Relaxed structures: R3m NiS(02-21) on Pm-3m LaSn3(110)

2 cells of NiS(02-21) on 2 of LaSn3(110), with [01-1-4] along [1-10]; the film is strained by +1.0% and −1.6% in the plane and +0.6% along its normal. The learned potential PET-MAD placed the film on the substrate, for up to three pairs of terminations. DFT then relaxed up to 6 Å on each side of the interface, with the rest of the substrate held and the rest of the film rigid, and the same atoms of each slab alone.

The interface (8 La, 30 Ni, 30 S and 24 Sn atoms), relaxed in r2SCAN+rVV10:
92
Lattice="0 6.7616 0 -9.5623 0 0 0 0 38.4" pbc="T T F"
Sn -7.181 1.438 6.965
Sn -2.399 1.438 6.965
Sn -7.173 5.315 6.987
Sn -2.392 5.315 6.987
Sn -4.784 6.759 8.373
Sn -0.003 6.759 8.373
La -4.783 3.378 8.51
La -0.002 3.378 8.51
Sn -7.167 1.723 10.184
Sn -2.386 1.723 10.184
Sn -7.171 5.033 10.19
Sn -2.39 5.033 10.19
La -4.781 0 11.818
La 0 0 11.818
Sn -4.781 3.381 11.818
Sn 0 3.381 11.818
Sn -7.172 1.69 13.508
Sn -2.391 1.69 13.508
Sn -7.172 5.071 13.508
Sn -2.391 5.071 13.508
Sn -4.633 0.008 15.182
Sn -0.149 0.011 15.182
La -4.751 3.358 15.192
La -0.031 3.362 15.193
Sn -7.171 5.209 16.723
Sn -7.173 1.542 16.766
Sn -2.392 5.093 16.759
Sn -2.389 1.778 17.114
Sn -8.915 3.305 18.513
Sn -5.429 3.306 18.512
La -4.757 6.674 18.547
La -0.025 6.67 18.545
Ni -2.39 1.168 19.864
S -2.391 5.752 19.938
Ni -7.171 4.444 20.015
S -4.086 2.257 20.57
S -0.693 2.256 20.57
S -8.733 5.689 21
S -5.61 5.689 21
Ni -8.483 1.143 21.307
Ni -5.857 1.143 21.309
Ni -3.679 4.743 21.355
Ni -1.102 4.745 21.356
S -7.171 2.845 21.594
Ni -2.39 2.758 22.303
Ni -7.171 6.19 22.547
S -3.962 3.994 23.342
S -0.818 3.994 23.343
S -8.763 0.642 23.477
S -5.579 0.642 23.479
Ni -8.43 2.896 23.66
Ni -5.913 2.896 23.66
Ni -3.73 6.215 23.737
Ni -1.051 6.216 23.736
S -2.391 1.191 23.912
S -7.172 4.645 24.161
Ni -7.17 1.205 25.029
Ni -2.389 4.553 24.97
S -8.775 2.471 25.878
S -5.567 2.477 25.879
S -3.994 5.852 25.878
S -0.786 5.858 25.879
Ni -3.643 1.35 26.189
Ni -1.133 1.353 26.19
Ni -8.424 4.73 26.189
Ni -5.914 4.734 26.19
S -2.39 3.104 26.718
S -7.171 6.485 26.718
Ni -7.17 3.01 27.449
Ni -2.389 6.391 27.449
S -3.978 0.913 28.373
S -0.803 0.915 28.374
S -8.759 4.294 28.373
S -5.584 4.296 28.374
Ni -3.68 3.151 28.724
Ni -1.101 3.152 28.724
Ni -8.461 6.532 28.724
Ni -5.882 6.532 28.724
S -7.172 1.506 29.073
S -2.391 4.887 29.073
Ni -2.389 1.479 30.041
Ni -7.171 4.86 30.041
Ni -8.428 1.65 30.869
Ni -5.915 1.649 30.87
S -4.033 2.76 30.936
S -0.747 2.759 30.936
Ni -3.647 5.03 30.869
Ni -1.134 5.03 30.87
S -8.815 6.14 30.936
S -5.528 6.14 30.936
S -7.171 3.239 31.519
S -2.39 6.62 31.519

The strained slab of R3m NiS(02-21) alone (30 Ni and 30 S atoms), relaxed in r2SCAN+rVV10:
60
Lattice="0 6.7616 0 -9.5623 0 0 0 0 25.6" pbc="T T F"
S -0.156 2.636 7.101
S -4.936 6.015 7.102
S -3.601 2.293 7.702
S -8.384 5.675 7.699
Ni -1.633 1.331 7.765
Ni -6.418 4.712 7.762
Ni -5.429 1.093 8.161
Ni -0.648 4.475 8.158
Ni -8.492 1.304 8.269
Ni -3.705 4.683 8.269
S -6.807 2.757 8.527
S -2.024 6.139 8.527
Ni -2.457 2.837 9.474
Ni -7.239 6.216 9.473
S -5.55 0.578 10.306
S -8.816 0.676 10.334
S -0.766 3.961 10.303
S -4.034 4.058 10.335
Ni -5.927 2.834 10.63
Ni -1.145 6.215 10.631
Ni -8.45 2.834 10.666
Ni -3.67 6.216 10.667
S -2.424 1.252 11.11
S -7.206 4.633 11.11
Ni -7.176 1.141 11.948
Ni -2.394 4.522 11.947
S -8.777 2.437 12.824
S -5.569 2.443 12.826
S -3.995 5.817 12.824
S -0.788 5.824 12.826
Ni -3.644 1.315 13.135
Ni -1.134 1.319 13.136
Ni -8.426 4.696 13.135
Ni -5.915 4.7 13.136
S -2.391 3.07 13.664
S -7.172 6.451 13.664
Ni -7.171 2.976 14.395
Ni -2.39 6.357 14.395
S -3.98 0.879 15.319
S -0.804 0.881 15.32
S -8.761 4.26 15.319
S -5.585 4.261 15.32
Ni -3.681 3.117 15.67
Ni -1.102 3.117 15.671
Ni -8.462 6.498 15.67
Ni -5.883 6.498 15.671
S -7.173 1.472 16.019
S -2.392 4.853 16.019
Ni -2.391 1.445 16.987
Ni -7.172 4.826 16.987
Ni -8.429 1.615 17.815
Ni -5.916 1.615 17.816
Ni -3.648 4.996 17.815
Ni -1.135 4.995 17.816
S -4.035 2.725 17.883
S -0.749 2.725 17.883
S -8.816 6.106 17.883
S -5.53 6.105 17.883
S -7.173 3.204 18.465
S -2.392 6.585 18.465

The interface (8 La, 30 Ni, 30 S and 24 Sn atoms), relaxed in r2SCAN+rVV10:
92
Lattice="0 6.7616 0 -9.5623 0 0 0 0 38.4" pbc="T T F"
Sn -7.196 1.555 6.683
Sn -2.415 1.555 6.683
Sn -4.81 6.716 7.709
Sn -0.029 6.716 7.709
La -4.788 3.381 8.226
La -0.006 3.381 8.226
Sn -7.167 1.441 9.654
Sn -2.385 1.441 9.654
Sn -7.176 5.01 9.906
Sn -2.394 5.01 9.906
La -4.782 0.038 11.506
La -0.001 0.038 11.506
Sn -4.789 3.389 11.461
Sn -0.008 3.389 11.461
Sn -7.172 1.69 13.113
Sn -2.391 1.69 13.113
Sn -7.172 5.071 13.113
Sn -2.391 5.071 13.113
La -4.78 3.434 14.758
La 0 3.432 14.759
Sn -4.765 0.032 14.916
Sn -0.017 0.03 14.916
Sn -2.39 1.503 16.241
Sn -7.172 5.342 16.427
Sn -2.388 5.104 16.584
Sn -7.172 1.831 16.658
Sn -9.383 3.446 18.167
Sn -4.96 3.445 18.165
La -4.741 0.067 18.459
La -0.037 0.068 18.462
Sn -2.389 2.145 19.352
Ni -7.168 2.359 19.388
Sn -7.171 4.916 19.516
Ni -2.388 6.452 20.634
S -8.733 1.663 20.842
S -5.601 1.664 20.842
S -4.063 5.126 20.828
S -0.713 5.127 20.835
Ni -1.037 2.949 21.444
Ni -3.735 2.951 21.445
Ni -8.461 6.214 21.479
Ni -5.874 6.214 21.478
S -2.386 1.282 22.024
S -7.166 4.507 22.143
Ni -7.166 1.312 22.557
Ni -2.382 4.731 22.595
S -8.755 0.145 23.605
S -5.575 0.144 23.605
S -3.968 3.527 23.615
S -0.799 3.524 23.617
Ni -3.657 1.252 23.936
Ni -1.112 1.251 23.936
Ni -8.437 4.608 23.979
Ni -5.895 4.608 23.978
S -7.165 2.803 24.444
S -2.385 6.215 24.377
Ni -2.383 2.95 25.234
Ni -7.164 6.339 25.237
S -3.988 1.664 26.127
S -0.78 1.658 26.128
S -8.769 5.045 26.127
S -5.561 5.038 26.128
Ni -8.418 2.785 26.438
Ni -5.908 2.782 26.438
Ni -3.637 6.166 26.438
Ni -1.127 6.162 26.438
S -7.165 1.031 26.966
S -2.384 4.412 26.966
Ni -2.382 1.125 27.697
Ni -7.164 4.505 27.697
S -8.753 3.222 28.621
S -5.578 3.22 28.623
S -3.972 6.603 28.621
S -0.797 6.601 28.623
Ni -8.455 0.984 28.972
Ni -5.876 0.984 28.973
Ni -3.674 4.364 28.972
Ni -1.095 4.364 28.973
S -2.385 2.629 29.321
S -7.166 6.01 29.321
Ni -7.165 2.656 30.289
Ni -2.384 6.037 30.289
Ni -3.641 2.485 31.117
Ni -1.128 2.486 31.119
Ni -8.422 5.866 31.117
Ni -5.909 5.867 31.119
S -8.809 1.375 31.185
S -5.522 1.376 31.185
S -4.027 4.756 31.185
S -0.741 4.757 31.185
S -2.384 0.896 31.768
S -7.165 4.277 31.768

The interface (8 La, 30 Ni, 30 S and 24 Sn atoms), relaxed in r2SCAN+rVV10:
92
Lattice="0 6.7616 0 -9.5623 0 0 0 0 38.4" pbc="T T F"
Sn -4.785 3.388 7.01
Sn -0.004 3.388 7.01
La -4.781 0.005 7.381
La 0 0.005 7.381
Sn -7.171 1.873 8.603
Sn -2.39 1.873 8.603
Sn -7.171 4.894 8.6
Sn -2.389 4.894 8.6
Sn -4.782 -0.001 10.539
Sn -0.001 -0.001 10.539
La -4.784 3.381 10.548
La -0.002 3.381 10.548
Sn -7.172 1.69 12.117
Sn -2.391 1.69 12.117
Sn -7.172 5.071 12.117
Sn -2.391 5.071 12.117
La -4.781 0 13.808
La 0 0 13.808
Sn -4.781 3.381 13.808
Sn 0 3.381 13.808
Sn -7.14 1.746 15.399
Sn -2.422 1.746 15.399
Sn -7.206 5.034 15.395
Sn -2.356 5.034 15.394
La 0.001 3.287 17.144
La -4.78 3.473 17.088
Sn 0.001 6.647 17.333
Sn -4.78 0.106 17.559
Sn -7.238 1.534 18.681
Sn -2.322 1.535 18.681
Sn -7.17 5.062 18.707
Sn -2.389 5.061 18.708
Ni -4.779 1.832 19.762
Ni -9.56 5.318 19.752
S -6.283 3.069 20.871
S -3.276 3.069 20.871
S -8.021 6.475 20.916
S -1.537 6.475 20.916
Ni -8.205 1.947 21.127
Ni -1.353 1.947 21.127
Ni -6.121 5.294 21.165
Ni -3.437 5.294 21.165
S -9.56 3.654 21.306
S -4.779 0.247 21.421
Ni -9.56 0.298 22.488
Ni -4.779 3.643 22.457
S -7.95 1.561 23.349
S -1.608 1.56 23.348
S -6.374 4.905 23.378
S -3.184 4.905 23.379
Ni -6.026 0.392 23.598
Ni -3.533 0.393 23.598
Ni -8.3 3.786 23.613
Ni -1.26 3.785 23.613
S -4.78 2.155 24.098
S -9.561 5.541 24.091
Ni -9.56 2.103 24.942
Ni -4.779 5.481 24.965
S -6.383 0.01 25.811
S -3.176 0.016 25.812
S -7.957 3.397 25.812
S -1.602 3.39 25.811
Ni -6.032 2.269 26.122
Ni -3.522 2.273 26.123
Ni -8.303 5.654 26.123
Ni -1.251 5.65 26.122
S -9.56 0.643 26.651
S -4.779 4.024 26.651
Ni -4.778 0.549 27.382
Ni -9.559 3.93 27.382
S -6.367 1.833 28.306
S -3.192 1.835 28.307
S -7.973 5.215 28.307
S -1.586 5.214 28.306
Ni -8.271 0.69 28.658
Ni -1.288 0.69 28.657
Ni -6.069 4.071 28.657
Ni -3.49 4.071 28.658
S -9.561 2.426 29.006
S -4.78 5.806 29.006
Ni -4.779 2.399 29.974
Ni -9.56 5.78 29.974
Ni -8.304 2.568 30.803
Ni -1.255 2.569 30.802
Ni -3.523 5.949 30.803
Ni -6.036 5.95 30.802
S -7.918 0.298 30.87
S -1.641 0.298 30.87
S -6.423 3.679 30.87
S -3.136 3.679 30.87
S -4.779 0.778 31.452
S -9.561 4.159 31.452
